Relaxed point defects in C2B5N5 (Cc)

Each is one defect in a periodic cell, named by the atoms that it adds and removes. Nearby atoms may have rearranged, and its site needn't be the most stable one. Unless it was free, the lattice is the bulk crystal's, which may come from another functional.

One interstitial C atom (B90C37N90, charge -2), loosely relaxed in r2SCAN+rVV10:
217
Lattice="3.712 0 7.915 -8.8695 0 3.9639 1.856 -22.4546 3.9575" pbc="T T T"
C -0.578 -0.612 1.323
N -0.538 -5.582 1.448
C -0.535 -3.039 1.362
C -0.84 -1.827 2.009
B -0.818 -6.822 2.102
B -0.817 -4.327 2.096
C -1.408 -1.849 3.332
N -1.428 -11.823 3.39
N -1.407 -9.319 3.407
N -1.394 -6.808 3.425
N -4.877 -4.381 3.441
N -1.397 -4.298 3.423
N -4.906 -1.875 3.433
C 1.837 -20.648 3.922
B 1.821 -18.14 3.984
B 1.834 -15.631 4.015
B -1.724 -13.076 4.041
B 1.857 -13.13 4.025
B 1.87 -10.627 4.032
B 1.881 -8.121 4.039
C -1.686 -3.062 4.038
C -1.717 -0.623 3.975
B -1.701 -10.569 4.057
B -1.684 -8.061 4.073
B -5.222 -5.619 4.071
B -1.683 -5.55 4.095
B -5.167 -3.122 4.106
B -5.235 -0.627 4.075
C 1.258 -20.611 5.256
N 1.239 -18.154 5.318
N 1.257 -15.642 5.334
N 1.281 -13.135 5.346
C -2.254 -3.036 5.314
C -2.296 -0.592 5.288
N -2.296 -18.077 5.36
N -2.316 -15.576 5.352
N -2.302 -13.075 5.362
N -5.856 -10.632 5.356
N -2.279 -10.574 5.377
N 1.297 -10.631 5.354
N -5.849 -8.133 5.362
N -2.266 -8.076 5.39
N 1.315 -8.13 5.365
N -5.815 -5.634 5.379
N -2.266 -5.58 5.407
N 1.395 -5.629 5.403
N -5.726 -3.128 5.426
N -5.828 -0.622 5.382
N 1.39 -0.627 5.407
N 1.474 -3.128 5.46
C 0.98 -21.836 5.93
C 0.967 -19.398 5.928
B -2.542 -21.835 6.041
B -2.562 -19.339 6.028
B 0.961 -16.904 5.993
B -2.594 -16.836 6.012
B -6.165 -14.389 6.004
B 0.987 -14.391 5.999
B -2.594 -14.329 6.015
B -6.145 -11.881 6.013
B 1.008 -11.881 6.009
B -2.574 -11.824 6.028
B -6.138 -9.376 6.018
B 1.024 -9.373 6.018
B -2.558 -9.321 6.043
B -6.122 -6.872 6.029
B 1.06 -6.864 6.034
C -2.575 -1.817 5.975
B -2.554 -6.823 6.054
B -6.03 -4.374 6.085
B 1.12 -4.356 6.065
B -2.571 -4.319 6.055
B -6.042 -1.871 6.087
B 1.114 -1.887 6.068
C -6.749 -19.415 7.228
C 0.403 -19.409 7.221
C 0.409 -21.846 7.252
N -3.139 -19.326 7.347
N -6.765 -16.87 7.315
N 0.387 -16.867 7.309
N -3.176 -16.825 7.331
N -6.74 -14.378 7.324
N 0.412 -14.377 7.32
N -3.172 -14.324 7.335
N -6.721 -11.88 7.333
N 0.433 -11.879 7.331
N -3.151 -11.824 7.348
N -6.716 -9.382 7.338
N 0.447 -9.378 7.339
N -6.701 -6.883 7.347
N 0.461 -6.877 7.349
C -3.151 -1.819 7.268
N -3.117 -21.828 7.36
N -3.138 -9.322 7.361
N -3.139 -6.817 7.366
N -6.525 -4.395 7.418
N 0.475 -4.377 7.364
N -3.176 -4.306 7.361
N -6.556 -1.865 7.411
N 0.477 -1.876 7.368
C 0.117 -20.621 7.891
B 0.099 -18.128 7.947
C -3.446 -0.597 7.906
C 3.696 -0.65 7.91
B -3.417 -20.584 8.013
B 3.736 -20.588 8.007
B -3.447 -18.087 7.996
B 3.707 -18.088 7.993
B -3.46 -15.581 7.99
B 0.115 -15.628 7.974
B 3.693 -15.581 7.987
B -3.445 -13.076 8.001
B 0.14 -13.129 7.984
B 3.707 -13.074 7.996
B -3.428 -10.57 8.014
B 0.158 -10.625 7.993
B 3.727 -10.567 8.011
B -3.423 -8.063 8.025
B 0.169 -8.119 8.001
B 3.744 -8.056 8.023
B -6.895 -5.612 8.039
B -3.437 -5.558 8.032
B 0.182 -5.616 8.013
B 3.738 -5.545 8.034
B 0.21 -3.12 8.033
C 3.72 -3.071 7.978
C -3.496 -3.049 8.024
B -6.911 -0.638 8.039
B 0.185 -0.63 8.023
B -6.461 -3.124 8.242
C -4.826 -3.024 8.887
C -0.462 -20.592 9.214
C -4.019 -0.594 9.209
N -3.998 -20.576 9.328
N 3.172 -20.581 9.333
N -4.02 -18.075 9.317
N -0.482 -18.145 9.276
N 3.135 -18.077 9.315
N -4.037 -15.575 9.311
N -0.462 -15.637 9.294
N 3.116 -15.575 9.308
N -4.022 -13.074 9.321
N -0.437 -13.132 9.304
N 3.131 -13.074 9.317
N -4.004 -10.573 9.334
N -0.42 -10.63 9.313
N 3.154 -10.573 9.334
N -3.998 -8.075 9.343
N -0.412 -8.129 9.321
N 3.171 -8.075 9.349
N -3.991 -5.589 9.348
N -0.389 -5.628 9.338
N -0.385 -0.627 9.347
N -0.333 -3.127 9.367
C -3.388 -3.058 9.54
C -4.32 -1.895 9.843
C -0.74 -21.818 9.885
C -0.757 -19.384 9.889
B -4.273 -21.833 9.994
B 2.916 -21.841 10.002
B -4.287 -19.337 9.985
B 2.881 -19.341 9.988
B -0.761 -16.894 9.954
B -4.315 -16.835 9.971
B 2.84 -16.836 9.969
B -0.733 -14.386 9.959
B -4.313 -14.329 9.974
B 2.839 -14.329 9.971
B -0.712 -11.879 9.968
B -4.295 -11.822 9.987
B 2.86 -11.823 9.984
B -0.7 -9.374 9.975
B -4.282 -9.316 9.999
B 2.881 -9.319 10.001
B -0.684 -6.87 9.989
B -4.275 -6.81 10.006
B -0.634 -4.368 10.02
B -4.239 -4.281 9.987
B -0.635 -1.875 10.023
C -1.314 -21.826 11.199
C -1.32 -19.397 11.18
C -4.893 -1.875 11.235
N -4.851 -21.827 11.31
N 2.32 -21.831 11.317
N -4.863 -19.326 11.305
N 2.304 -19.329 11.308
N -1.335 -16.862 11.27
N -4.893 -16.825 11.292
N 2.261 -16.827 11.289
N -1.309 -14.374 11.279
N -4.889 -14.323 11.295
N 2.261 -14.325 11.291
N -1.288 -11.878 11.288
N -4.869 -11.822 11.308
N -1.278 -9.38 11.295
N -4.853 -9.319 11.322
N -1.253 -6.881 11.311
N -4.843 -6.812 11.335
N -4.867 -4.301 11.335
C -1.607 -20.61 11.849
B -1.623 -18.124 11.908
B -1.606 -15.624 11.935
B 1.975 -15.583 11.947
B -1.582 -13.127 11.944
B 2.024 -20.588 11.971
B 1.994 -18.089 11.955
B -1.567 -10.626 11.951
B -1.556 -8.123 11.96
C -2.182 -20.603 13.17
N -2.202 -18.153 13.24
N 1.441 -20.58 13.288
N -2.183 -15.64 13.254
N -2.158 -13.134 13.264
C -2.46 -21.854 13.827
C -2.475 -19.397 13.851
B -2.48 -16.9 13.915
C -3.04 -21.859 15.16

One interstitial C atom (B90C37N90, charge +1, atomic moments summing to 0.6 μB), loosely relaxed in r2SCAN+rVV10:
217
Lattice="3.712 0 7.915 -8.8695 0 3.9639 1.856 -22.4546 3.9575" pbc="T T T"
C -0.639 -3.055 1.273
C -0.63 -0.618 1.265
C -0.932 -1.851 1.919
B -0.912 -6.844 2.043
B -0.94 -4.346 2.007
C -1.523 -1.875 3.241
N -1.524 -4.311 3.336
N -1.431 -11.83 3.388
N -1.462 -9.328 3.375
N -1.489 -6.823 3.361
N -5.077 -4.37 3.359
N -5.061 -1.867 3.365
C -1.804 -3.088 3.93
C -1.812 -0.656 3.899
B -1.733 -10.581 4.04
B -1.759 -8.081 4.03
B 1.816 -8.124 4.03
B -5.359 -5.62 4.02
B -1.794 -5.582 4.02
B 1.793 -5.62 4.016
B -5.349 -3.116 4.022
B 1.808 -3.115 4.021
B -5.32 -0.617 4.036
B -1.633 -15.58 4.082
B -1.698 -13.08 4.056
B 1.907 -13.128 4.074
B 1.858 -10.626 4.052
B 1.875 -0.617 4.051
C 1.284 -20.632 5.201
C -2.366 -3.058 5.229
C -2.359 -0.617 5.222
N -2.334 -8.085 5.349
N 1.238 -8.123 5.349
N -5.939 -5.622 5.339
N -2.365 -5.595 5.334
N 1.213 -5.62 5.335
N -5.923 -3.119 5.344
N 1.228 -3.117 5.34
N 1.359 -18.185 5.362
N -2.229 -18.076 5.389
N 1.327 -15.657 5.393
N -2.263 -15.579 5.378
N -2.293 -13.08 5.367
N 1.31 -13.134 5.385
N -5.873 -10.628 5.376
N -2.312 -10.582 5.359
N 1.277 -10.626 5.369
N -5.914 -8.124 5.355
N -5.88 -0.618 5.363
N 1.288 -0.615 5.366
C 0.963 -21.862 5.882
C 1.093 -19.438 5.868
C -2.644 -1.848 5.877
B -2.59 -21.821 6.019
B -2.536 -19.326 6.042
B 1.014 -16.898 6.049
B -2.54 -16.828 6.042
B 1.004 -14.383 6.032
B -2.572 -14.33 6.029
B -6.13 -11.879 6.048
B 1.001 -11.877 6.032
B -2.589 -11.831 6.023
B -6.176 -9.376 6.025
B 0.972 -9.374 6.019
B -2.606 -9.336 6.016
B -6.211 -6.873 6.006
B 0.939 -6.871 6.001
B -2.632 -6.845 6.005
B -6.218 -4.368 5.999
B 0.929 -4.366 5.994
B -2.658 -4.349 5.966
B -6.186 -1.867 6.013
B 0.96 -1.864 6.007
B -6.082 -14.385 6.07
C 0.357 -21.884 7.201
C -3.212 -1.864 7.208
N -3.162 -21.822 7.341
C 0.832 -19.562 7.287
C -6.627 -19.435 7.257
N 0.326 -16.831 7.313
N 0.36 -14.356 7.32
N -3.158 -14.33 7.346
N 0.41 -11.869 7.345
N -3.166 -11.829 7.342
N -6.75 -9.376 7.345
N 0.393 -9.372 7.338
N -3.181 -9.326 7.336
N -6.786 -6.872 7.326
N 0.362 -6.871 7.321
N -3.206 -6.819 7.324
N -6.794 -4.369 7.319
N 0.353 -4.368 7.314
N -3.235 -4.306 7.298
N -6.762 -1.867 7.333
N 0.374 -1.865 7.323
N -3.106 -19.324 7.363
N -6.604 -16.879 7.4
N -3.137 -16.827 7.353
N -6.645 -14.383 7.395
N -6.701 -11.879 7.37
C -6.982 -20.654 7.855
C 0.153 -20.689 7.903
C -3.504 -3.08 7.893
C 3.65 -3.078 7.89
C -3.478 -0.642 7.867
C 3.668 -0.639 7.856
B -3.406 -20.574 8.019
B -6.91 -18.135 8
B -3.389 -18.078 8.027
B -3.427 -15.58 8.014
B 0.028 -15.584 7.968
B -3.442 -13.08 8.006
B 0.101 -13.11 7.999
B 3.747 -13.081 8.018
B -3.454 -10.58 8
B 0.118 -10.62 8.004
B 3.704 -10.58 7.999
B -3.475 -8.078 7.991
B 0.093 -8.121 7.988
B 3.677 -8.078 7.987
B -3.507 -5.576 7.983
B 0.072 -5.619 7.975
B 3.646 -5.577 7.981
B 0.079 -3.114 7.977
B 0.112 -0.614 7.991
C 1.606 -18.77 8.086
B -6.918 -15.63 8.053
B 0.354 -17.938 8.226
C -0.427 -20.605 9.213
C -4.068 -3.053 9.192
C -4.042 -0.619 9.185
N -0.562 -18.132 9.311
N -3.984 -15.581 9.343
N -0.535 -15.626 9.297
N -4.01 -13.081 9.329
N -0.47 -13.124 9.321
N 3.175 -13.083 9.339
N -4.027 -10.581 9.321
N -0.459 -10.622 9.323
N 3.127 -10.584 9.317
N -4.049 -8.082 9.312
N -0.483 -8.122 9.308
N 3.099 -8.085 9.306
N -4.077 -5.589 9.299
N -0.506 -5.62 9.295
N 3.069 -5.592 9.292
N -0.496 -3.118 9.297
N -0.474 -0.616 9.307
N -3.942 -20.574 9.355
N 3.338 -20.574 9.406
N -3.93 -18.077 9.363
N 3.311 -15.582 9.4
N 3.604 -18.069 9.533
C -4.344 -1.843 9.839
C -0.753 -21.842 9.853
C -0.731 -19.379 9.904
B -4.366 -4.341 9.927
B -4.247 -21.824 10.005
B 2.927 -21.819 10.011
B -4.159 -19.329 10.046
B -0.837 -16.866 9.976
B -4.215 -16.831 10.029
B -0.764 -14.371 9.98
B -4.268 -14.331 10.002
B 2.942 -14.333 10.021
B -0.738 -11.872 9.987
B -4.297 -11.832 9.988
B 2.862 -11.834 9.986
B -0.754 -9.372 9.977
B -4.32 -9.335 9.978
B 2.828 -9.338 9.971
B -0.78 -6.871 9.961
B -4.344 -6.841 9.966
B -0.789 -4.367 9.953
B -0.774 -1.866 9.96
B 3.138 -19.32 10.102
B 3.136 -16.832 10.103
C -1.315 -21.862 11.174
C -1.266 -19.423 11.199
C -4.925 -1.858 11.169
N -4.791 -21.824 11.339
N 2.308 -21.82 11.312
N -1.33 -16.863 11.313
N -1.299 -14.372 11.316
N -4.816 -14.332 11.334
N 2.345 -14.33 11.332
N -1.3 -11.874 11.313
N -4.867 -11.83 11.31
N -1.328 -9.374 11.298
N -4.896 -9.326 11.297
N -1.357 -6.872 11.281
N -4.92 -6.817 11.285
N -4.948 -4.3 11.264
N -4.615 -19.331 11.411
N 2.446 -19.323 11.368
N -4.723 -16.833 11.378
N 2.455 -16.827 11.376
C -1.551 -20.643 11.846
B -1.551 -18.124 11.949
B -1.626 -8.123 11.949
B -4.959 -20.579 12.046
B 2.06 -20.57 11.985
B 2.128 -18.078 12.016
B -5.027 -15.581 12.025
B -1.565 -15.612 11.988
B -1.567 -13.121 11.982
B -1.593 -10.624 11.968
B -4.892 -18.082 12.093
C -2.108 -20.617 13.18
N 1.445 -20.572 13.288
N -2.062 -18.166 13.3
N -2.081 -15.645 13.327
N -2.118 -13.133 13.313
C -2.435 -21.849 13.812
C -2.347 -19.402 13.88
B -2.341 -16.898 13.99
C -3.022 -21.872 15.117

One interstitial C atom (B90C37N90, charge -1, atomic moments summing to 0.5 μB), loosely relaxed in r2SCAN+rVV10:
217
Lattice="3.712 0 7.915 -8.8695 0 3.9639 1.856 -22.4546 3.9575" pbc="T T T"
C -0.567 -0.61 1.314
N -0.533 -5.577 1.442
C -0.525 -3.037 1.35
C -0.826 -1.826 1.994
B -0.814 -6.82 2.1
B -0.808 -4.326 2.09
C -1.397 -1.848 3.326
N -1.431 -11.821 3.39
N -1.409 -9.315 3.405
N -1.39 -6.804 3.422
N -4.877 -4.381 3.445
N -1.388 -4.294 3.418
N -4.909 -1.875 3.434
B 1.824 -18.127 3.998
B 1.836 -15.626 4.022
B -1.726 -13.073 4.041
B 1.854 -13.129 4.029
B 1.865 -10.627 4.034
B 1.878 -8.124 4.042
C -1.673 -3.061 4.027
C -1.706 -0.624 3.968
B -1.704 -10.567 4.055
B -1.684 -8.059 4.071
B -5.223 -5.623 4.074
B -1.677 -5.551 4.092
B -5.172 -3.125 4.106
B -5.24 -0.628 4.074
C 1.265 -20.609 5.259
N 1.243 -18.155 5.325
N 1.259 -15.643 5.34
N 1.278 -13.135 5.349
C -2.244 -3.034 5.309
C -2.283 -0.597 5.282
N -2.301 -18.079 5.359
N -2.318 -15.576 5.353
N -2.304 -13.074 5.361
N -5.861 -10.633 5.359
N -2.283 -10.573 5.375
N 1.293 -10.631 5.356
N -5.853 -8.132 5.365
N -2.267 -8.073 5.388
N 1.313 -8.129 5.368
N -5.817 -5.632 5.382
N -2.261 -5.576 5.403
N 1.396 -5.628 5.407
N -5.73 -3.127 5.427
N -5.835 -0.624 5.38
N 1.385 -0.628 5.407
N 1.478 -3.129 5.463
C 0.989 -21.833 5.926
C 0.973 -19.397 5.93
B -2.542 -21.835 6.042
B -2.566 -19.338 6.027
B 0.963 -16.896 6
B -2.596 -16.833 6.012
B -6.165 -14.388 6.008
B 0.986 -14.386 6.004
B -2.596 -14.327 6.015
B -6.15 -11.882 6.015
B 1.004 -11.879 6.013
B -2.578 -11.822 6.027
B -6.143 -9.377 6.02
B 1.019 -9.374 6.021
B -2.561 -9.32 6.041
B -6.123 -6.874 6.032
B 1.059 -6.867 6.038
C -2.558 -1.818 5.961
B -2.553 -6.824 6.052
B -6.036 -4.377 6.087
B 1.123 -4.361 6.071
B -2.567 -4.323 6.05
B -6.056 -1.874 6.083
B 1.115 -1.89 6.07
C 0.419 -21.849 7.246
C -6.739 -19.416 7.23
C 0.409 -19.415 7.225
N -3.144 -19.328 7.346
N -6.76 -16.872 7.322
N 0.389 -16.87 7.316
N -3.177 -16.828 7.331
N -6.74 -14.379 7.329
N 0.411 -14.377 7.324
N -3.174 -14.326 7.336
N -6.725 -11.882 7.336
N 0.429 -11.879 7.334
N -3.155 -11.823 7.347
N -6.721 -9.382 7.34
N 0.443 -9.379 7.342
N -6.701 -6.883 7.35
C -3.14 -1.823 7.271
N -3.121 -21.829 7.359
N -3.14 -9.319 7.359
N 0.461 -6.878 7.353
N -3.139 -6.814 7.363
N -6.532 -4.394 7.419
N 0.481 -4.378 7.37
N -3.175 -4.305 7.353
N -6.571 -1.866 7.408
N 0.48 -1.877 7.371
C -7.025 -20.639 7.885
C 0.127 -20.625 7.886
C -3.431 -0.597 7.9
C 3.704 -0.645 7.9
B -3.423 -20.584 8.012
B 3.722 -20.587 8.003
B -3.449 -18.085 7.997
B 0.103 -18.125 7.952
B 3.701 -18.086 7.992
B -3.462 -15.58 7.991
B 0.116 -15.624 7.979
B 3.69 -15.579 7.988
B -3.448 -13.074 8
B 0.136 -13.127 7.989
B 3.704 -13.073 7.997
B -3.431 -10.569 8.012
B 0.152 -10.626 7.997
B 3.725 -10.567 8.01
B -3.424 -8.064 8.023
B 0.165 -8.122 8.004
B 3.743 -8.057 8.023
B -6.898 -5.616 8.041
B -3.437 -5.562 8.031
B 0.184 -5.62 8.018
B 3.742 -5.547 8.029
C -3.493 -3.054 8.012
B 0.217 -3.123 8.037
C 3.729 -3.069 7.964
B -6.926 -0.638 8.035
B 0.187 -0.632 8.024
B -6.474 -3.126 8.236
C -4.821 -3.012 8.873
C -0.453 -20.597 9.217
C -4.006 -0.592 9.204
N -4.008 -20.578 9.326
N 3.159 -20.582 9.329
N -4.028 -18.077 9.316
N -0.477 -18.15 9.28
N 3.128 -18.078 9.315
N -4.039 -15.576 9.312
N -0.461 -15.642 9.298
N 3.114 -15.576 9.309
N -4.024 -13.075 9.32
N -0.441 -13.135 9.309
N 3.129 -13.073 9.318
N -4.007 -10.574 9.333
N -0.426 -10.632 9.317
N 3.151 -10.571 9.332
N -4 -8.076 9.341
N -0.415 -8.129 9.324
N 3.171 -8.071 9.348
N -3.99 -5.59 9.347
N -0.388 -5.627 9.342
N -0.385 -0.627 9.348
N -0.329 -3.127 9.37
C -3.393 -3.059 9.533
C -4.313 -1.882 9.835
C -0.73 -21.82 9.882
C -0.749 -19.385 9.889
B -4.282 -21.835 9.992
B 2.909 -21.841 10
B -4.297 -19.336 9.982
B 2.867 -19.339 9.983
B -0.757 -16.893 9.958
B -4.319 -16.832 9.972
B 2.836 -16.833 9.969
B -0.734 -14.387 9.963
B -4.316 -14.326 9.975
B 2.837 -14.326 9.972
B -0.716 -11.881 9.972
B -4.298 -11.823 9.987
B 2.857 -11.821 9.984
B -0.705 -9.376 9.979
B -4.285 -9.32 9.999
B 2.879 -9.318 9.999
B -0.685 -6.873 9.992
B -4.276 -6.816 10.005
B -0.631 -4.371 10.024
B -4.221 -4.292 9.988
B -0.633 -1.877 10.025
C -1.302 -21.828 11.194
C -1.312 -19.406 11.183
C -4.89 -1.867 11.226
N -4.863 -21.828 11.307
N 2.319 -21.832 11.318
N -4.872 -19.328 11.303
N 2.296 -19.33 11.306
N -1.332 -16.868 11.275
N -4.897 -16.827 11.292
N 2.257 -16.828 11.289
N -1.31 -14.378 11.283
N -4.892 -14.325 11.296
N 2.26 -14.324 11.292
N -1.293 -11.88 11.292
N -4.873 -11.822 11.308
N -1.283 -9.381 11.298
N -4.855 -9.317 11.322
N -1.254 -6.881 11.313
N -4.841 -6.809 11.334
N -4.861 -4.297 11.327
C -1.595 -20.615 11.843
B -1.617 -18.122 11.914
B -1.604 -15.624 11.939
B 1.972 -15.579 11.948
B -1.585 -13.128 11.947
B 2.02 -20.588 11.97
B 1.99 -18.087 11.954
B -1.572 -10.627 11.954
B -1.559 -8.125 11.963
C -2.173 -20.601 13.173
N -2.195 -18.153 13.243
N 1.438 -20.581 13.288
N -2.179 -15.644 13.259
N -2.161 -13.137 13.267
C -2.453 -21.84 13.829
C -2.466 -19.391 13.852
B -2.475 -16.896 13.921
C -3.032 -21.853 15.154

One interstitial N atom (B90C36N91, charge +1), loosely relaxed in r2SCAN+rVV10:
217
Lattice="3.712 0 7.915 -8.8695 0 3.9639 1.856 -22.4546 3.9575" pbc="T T T"
C -0.554 -3.043 1.295
C -0.537 -0.602 1.287
C -0.812 -1.82 1.947
B -0.95 -6.85 2.049
B -0.892 -4.341 2.025
C -1.379 -1.845 3.276
N -1.451 -11.83 3.388
N -1.469 -9.325 3.386
N -1.466 -6.818 3.388
N -1.409 -4.297 3.374
N -4.665 -4.388 3.543
N -4.812 -1.882 3.47
C -1.672 -0.608 3.917
B 1.869 -18.117 4.008
B 1.868 -15.615 4.041
B -1.727 -13.081 4.047
B 1.848 -13.122 4.036
B -1.739 -10.579 4.047
B 1.808 -10.625 4.02
B 1.781 -8.126 4.008
B 1.82 -5.626 4.024
C -1.655 -3.061 3.962
B -1.742 -8.075 4.053
B -5.121 -5.626 4.119
B -1.713 -5.566 4.053
B -5.057 -3.135 4.147
B 1.887 -3.128 4.054
B -5.171 -0.637 4.095
B 1.902 -0.632 4.061
C -2.253 -0.579 5.224
C 1.312 -20.6 5.251
N 1.292 -18.154 5.342
N -5.906 -10.628 5.35
N 1.231 -10.629 5.34
N 1.192 -8.126 5.324
N 1.218 -5.626 5.333
C -2.211 -3.028 5.259
N -2.278 -18.084 5.371
N -2.295 -15.583 5.366
N 1.295 -15.641 5.36
N -2.303 -13.08 5.367
N 1.275 -13.132 5.356
N -2.311 -10.578 5.368
N -5.89 -8.126 5.357
N -2.304 -8.075 5.379
N -5.779 -5.628 5.404
N -2.26 -5.58 5.379
N -5.718 -3.131 5.43
N 1.308 -3.129 5.372
N -5.776 -0.632 5.404
N 1.323 -0.629 5.379
C 1.03 -21.822 5.903
C 1.025 -19.378 5.935
C -2.518 -1.798 5.862
B -2.542 -19.338 6.038
B 1.008 -16.882 6.025
B -2.571 -16.834 6.026
B -6.15 -14.378 6.023
B 1.004 -14.38 6.02
B -2.582 -14.331 6.025
B -6.177 -11.876 6.014
B 0.972 -11.878 6.009
B -2.593 -11.829 6.026
B -6.198 -9.376 6.006
B 0.928 -9.377 5.991
B -2.599 -9.33 6.029
B -6.157 -6.876 6.023
B 0.918 -6.875 5.989
B -2.57 -6.826 6.039
B 0.988 -4.377 6.018
B -2.517 -4.325 6.005
B 1.042 -1.879 6.041
B -2.497 -21.836 6.058
B -6.072 -4.377 6.059
B -6.057 -1.882 6.064
C 0.46 -21.839 7.218
C -6.702 -19.408 7.239
C 0.46 -19.404 7.234
C -3.086 -1.812 7.182
N -6.719 -16.867 7.342
N 0.437 -16.868 7.34
N -3.149 -16.835 7.346
N -6.724 -14.374 7.344
N 0.432 -14.376 7.341
N -3.158 -14.332 7.345
N -6.756 -11.876 7.333
N 0.4 -11.877 7.331
N -3.175 -11.829 7.343
N -6.794 -9.376 7.317
N 0.358 -9.376 7.314
N -3.199 -9.32 7.337
N -6.785 -6.876 7.319
N 0.351 -6.875 7.314
N -3.182 -6.795 7.349
N -6.715 -4.377 7.348
N 0.434 -4.376 7.348
N -3.069 -4.268 7.349
N -3.075 -21.837 7.377
N -3.118 -19.336 7.359
N -6.671 -1.881 7.368
N 0.496 -1.878 7.372
C -6.986 -20.617 7.886
C 0.175 -20.612 7.879
C -3.258 -2.998 7.859
C -3.396 -0.593 7.877
B -3.388 -20.59 8.024
B 3.748 -20.589 8.013
B -3.422 -18.087 8.009
B 0.158 -18.117 7.969
B 3.728 -18.088 8.004
B -3.438 -15.582 8.005
B 0.153 -15.616 8.003
B 3.712 -15.584 8.001
B -3.451 -13.081 8.004
B 0.134 -13.123 7.998
B 3.698 -13.085 7.999
B -3.481 -10.579 7.994
B 0.099 -10.625 7.984
B 3.651 -10.588 7.985
B -3.518 -8.071 7.982
B 0.076 -8.126 7.977
B 3.567 -8.092 7.956
B -3.464 -5.554 8.028
B 0.12 -5.624 8.001
B 3.512 -5.599 7.962
B 0.228 -3.126 8.044
B 0.22 -0.631 8.036
C -0.405 -20.597 9.21
C -4.003 -0.591 9.196
N -3.969 -20.588 9.342
N 3.171 -20.586 9.333
N -0.425 -18.156 9.307
N -3.997 -18.086 9.33
N 3.153 -18.085 9.325
N -4.013 -15.586 9.325
N -0.423 -15.641 9.322
N 3.136 -15.585 9.321
N -4.027 -13.086 9.324
N -0.441 -13.132 9.317
N 3.125 -13.084 9.321
N -4.073 -10.59 9.306
N -0.471 -10.628 9.306
N 3.091 -10.586 9.312
N -4.18 -8.105 9.261
N -0.476 -8.125 9.307
N 3.035 -8.09 9.294
N -4.208 -5.633 9.269
N -0.409 -5.625 9.337
N 3.007 -5.6 9.292
C -3.499 -2.905 9.28
N -0.253 -3.126 9.396
N -0.324 -0.629 9.37
C -0.692 -21.815 9.856
C -0.694 -19.375 9.897
B -4.413 -9.35 9.947
B -4.524 -6.879 9.904
C -4.216 -1.798 9.891
B -4.242 -21.839 10.006
B 2.894 -21.835 9.997
B -4.265 -19.34 9.996
B 2.884 -19.338 9.991
B -0.712 -16.879 9.988
B -4.29 -16.836 9.986
B 2.86 -16.835 9.982
B -0.715 -14.379 9.981
B -4.303 -14.336 9.984
B 2.848 -14.333 9.982
B -0.74 -11.877 9.972
B -4.331 -11.838 9.977
B 2.83 -11.835 9.98
B -0.756 -9.376 9.966
B 2.794 -9.339 9.97
B -0.707 -6.873 9.988
B -0.597 -4.374 10.049
N -2.894 -3.833 9.983
B -0.541 -1.88 10.056
B -4.094 -4.564 10.218
C -1.274 -21.837 11.182
C -1.269 -19.401 11.198
N -5.091 -6.838 11.233
C -4.807 -1.868 11.201
N -4.828 -21.837 11.322
N 2.331 -21.834 11.322
N -4.842 -19.336 11.316
N 2.309 -19.334 11.312
N -1.287 -16.864 11.3
N -4.869 -16.836 11.305
N 2.281 -16.834 11.301
N -1.291 -14.373 11.3
N -4.879 -14.335 11.305
N 2.273 -14.333 11.302
N -1.317 -11.874 11.291
N -4.906 -11.836 11.297
N -1.33 -9.374 11.286
N -4.986 -9.337 11.268
N -1.242 -6.874 11.327
N -5.011 -4.334 11.29
C -1.566 -20.604 11.843
C -5.121 -0.629 11.849
B -1.572 -18.112 11.931
B -1.613 -10.623 11.947
C -5.15 -3.087 11.887
B 2.039 -20.587 11.978
B 2.009 -18.086 11.965
B -1.572 -15.612 11.96
B 1.993 -15.583 11.961
B -1.588 -13.12 11.956
B -1.587 -8.123 11.958
C -2.151 -20.594 13.167
N 1.465 -20.585 13.299
N -2.155 -18.152 13.262
N -2.148 -15.638 13.278
N -2.165 -13.13 13.275
C -2.447 -21.818 13.818
C -2.426 -19.376 13.854
B -2.437 -16.879 13.943
C -2.996 -21.852 15.141
